Relaxed surfaces of ZrTa2N2 (R-3m)

Miller indices refer to the conventional cell with roughly a = 3.1 Å, c = 22.3 Å. A slab's termination, or an adsorbate's site, needn't be the most stable one. Unless it was free, the lattice is the bulk crystal's, which may come from another functional.

A (01-15) slab (12 N, 12 Ta and 6 Zr atoms), relaxed in PBEsol:
30
Lattice="3.1 0 0 1.55 8.7973 0 0 0 27.0079" pbc="T T F"
N 3.1 5.099 7.558
N 3.1 1.768 7.667
Ta 1.55 6.505 7.737
Zr 1.55 3.442 7.774
Ta 1.55 0.306 8.028
Ta 3.1 5.09 9.867
Zr 3.101 1.982 10.025
N 1.55 3.616 9.956
N 1.55 0.338 10.082
Ta 1.55 7.637 10.281
Ta 1.55 3.74 12.129
Zr 1.55 0.594 12.32
N 3.1 2.255 12.289
N 1.55 7.743 12.452
Ta 3.1 6.265 12.555
Ta 3.1 2.376 14.453
N 1.55 0.898 14.556
N 3.1 6.386 14.719
Zr 1.55 8.047 14.688
Ta 1.55 4.901 14.879
Ta 1.55 1.003 16.727
N 1.55 8.303 16.926
Zr 3.099 6.659 16.982
Ta 3.1 3.551 17.141
N 1.55 5.025 17.052
Ta 1.55 8.334 18.979
Zr 1.55 5.199 19.234
Ta 1.55 2.136 19.271
N 3.1 6.873 19.341
N 3.1 3.542 19.45

A (01-18) slab (24 N, 24 Ta and 12 Zr atoms), relaxed in PBEsol:
60
Lattice="3.1 0 0 0 20.8447 0 0 0 26.7065" pbc="T T F"
Zr 0 0.342 7.635
N 1.55 1.896 7.745
N 1.55 12.369 7.965
Ta 0 3.187 8.239
Ta 0 13.546 8.163
N 0 7.051 9.028
N 0 17.372 9.023
Ta 1.55 5.58 9.105
Ta 1.55 15.927 9.107
Zr 1.55 18.917 9.366
Zr 1.55 8.602 9.497
N 0 10.206 9.692
N 0 20.599 9.744
Ta 1.55 11.625 9.891
Ta 1.55 1.23 9.975
Ta 0 13.99 10.944
Ta 0 3.633 10.952
N 1.55 5.138 11.118
N 1.55 15.501 11.138
Zr 0 6.758 11.397
Zr 0 17.16 11.392
N 1.55 8.384 11.662
N 1.55 18.784 11.659
Ta 0 9.861 11.898
Ta 0 20.249 11.864
Ta 1.55 1.782 12.862
Ta 1.55 12.183 12.907
N 0 3.248 13.077
N 0 13.668 13.058
Zr 1.55 4.892 13.341
Zr 1.55 15.31 13.365
N 0 6.535 13.649
N 0 16.954 13.63
Ta 1.55 8.02 13.8
Ta 1.55 18.42 13.845
Ta 0 10.342 14.809
Ta 0 20.799 14.842
N 1.55 1.418 15.048
N 1.55 11.819 15.044
Zr 0 3.043 15.315
Zr 0 13.445 15.31
N 1.55 4.701 15.568
N 1.55 15.065 15.588
Ta 0 6.213 15.763
Ta 0 16.57 15.755
Ta 1.55 18.973 16.732
Ta 1.55 8.577 16.816
N 0 9.996 17.014
N 0 20.448 16.963
Zr 1.55 11.6 17.209
Zr 1.55 1.285 17.34
Ta 1.55 4.275 17.6
Ta 1.55 14.622 17.602
N 0 2.831 17.683
N 0 13.152 17.679
Ta 0 6.657 18.544
Ta 0 17.016 18.467
N 1.55 7.833 18.741
N 1.55 18.306 18.962
Zr 0 19.861 19.071

A (0 1 -1 11) slab (14 N, 14 Ta and 7 Zr atoms), relaxed in PBEsol:
35
Lattice="3.1 0 0 1.55 12.4207 0 0 0 26.9925" pbc="T T F"
N 3.1 5.772 7.733
Ta 1.55 6.898 8.112
Zr 3.1 1.965 8.703
N 1.551 3.417 9.108
Ta 3.101 9.101 9.395
Ta 3.101 4.768 9.555
N 1.551 10.539 9.552
Zr 3.101 12.01 10.131
N 3.1 1.199 10.728
Ta 1.549 6.927 10.936
Ta 1.55 2.638 11.199
N 3.1 8.387 11.338
Zr 1.551 9.964 11.866
N 3.1 11.531 12.349
Ta 3.102 4.802 12.563
Ta 3.101 0.532 12.771
N 1.551 6.244 12.958
Zr 3.1 7.82 13.496
N 1.549 9.395 14.035
Ta 1.549 2.687 14.222
Ta 3.098 10.837 14.43
N 3.1 4.109 14.643
Zr 1.549 5.675 15.127
N 3.1 7.253 15.654
Ta 3.1 0.581 15.794
Ta 1.551 8.713 16.056
N 1.55 2.02 16.264
Zr 3.099 3.63 16.862
N 1.549 5.1 17.44
Ta 3.099 10.871 17.437
Ta 3.099 6.538 17.597
N 1.549 12.223 17.884
Zr 1.55 1.254 18.289
Ta 1.55 8.741 18.88
N 3.1 9.868 19.259
